Relaxed structures: Mo6PtGa

In Mo6PtGa, a fraction x of the Pt atoms was replaced by Ni. Every composition used one cell of 16 atoms with 2 of these sites, and the atoms and the lattice relaxed.

Mo6PtGa (Pm-3), relaxed in PBEsol (VASP):
{"group": "Pm-3", "cell": {"a": 4.938}, "sites": [["Ga", "1b", 0.5, 0.5, 0.5], ["Mo", "6f", 0, 0.5, 0.2546], ["Pt", "1a", 0, 0, 0]]}

Mo6PtGa (Pm-3), relaxed in BEEF-vdW (VASP):
{"group": "Pm-3", "cell": {"a": 4.999}, "sites": [["Ga", "1b", 0.5, 0.5, 0.5], ["Mo", "6f", 0, 0.5, 0.255], ["Pt", "1a", 0, 0, 0]]}

Mo12NiPtGa2 (Fm-3), relaxed in PBEsol (VASP):
{"group": "Fm-3", "cell": {"a": 9.815}, "sites": [["Ga", "8c", 0.25, 0.25, 0.25], ["Mo", "48h", 0, 0.126, 0.2464], ["Ni", "4a", 0, 0, 0], ["Pt", "4b", 0, 0, 0.5]]}

Mo12NiPtGa2 (Fm-3), relaxed in BEEF-vdW (VASP):
{"group": "Fm-3", "cell": {"a": 9.936}, "sites": [["Ga", "8c", 0.25, 0.25, 0.25], ["Mo", "48h", 0, 0.1261, 0.2463], ["Ni", "4a", 0, 0, 0], ["Pt", "4b", 0, 0, 0.5]]}

Mo6NiGa (Pm-3), relaxed in PBEsol (VASP):
{"group": "Pm-3", "cell": {"a": 4.877}, "sites": [["Ga", "1b", 0.5, 0.5, 0.5], ["Mo", "6f", 0, 0.5, 0.2498], ["Ni", "1a", 0, 0, 0]]}

Mo6NiGa (Pm-3), relaxed in BEEF-vdW (VASP):
{"group": "Pm-3", "cell": {"a": 4.937}, "sites": [["Ga", "1b", 0.5, 0.5, 0.5], ["Mo", "6f", 0, 0.5, 0.25], ["Ni", "1a", 0, 0, 0]]}
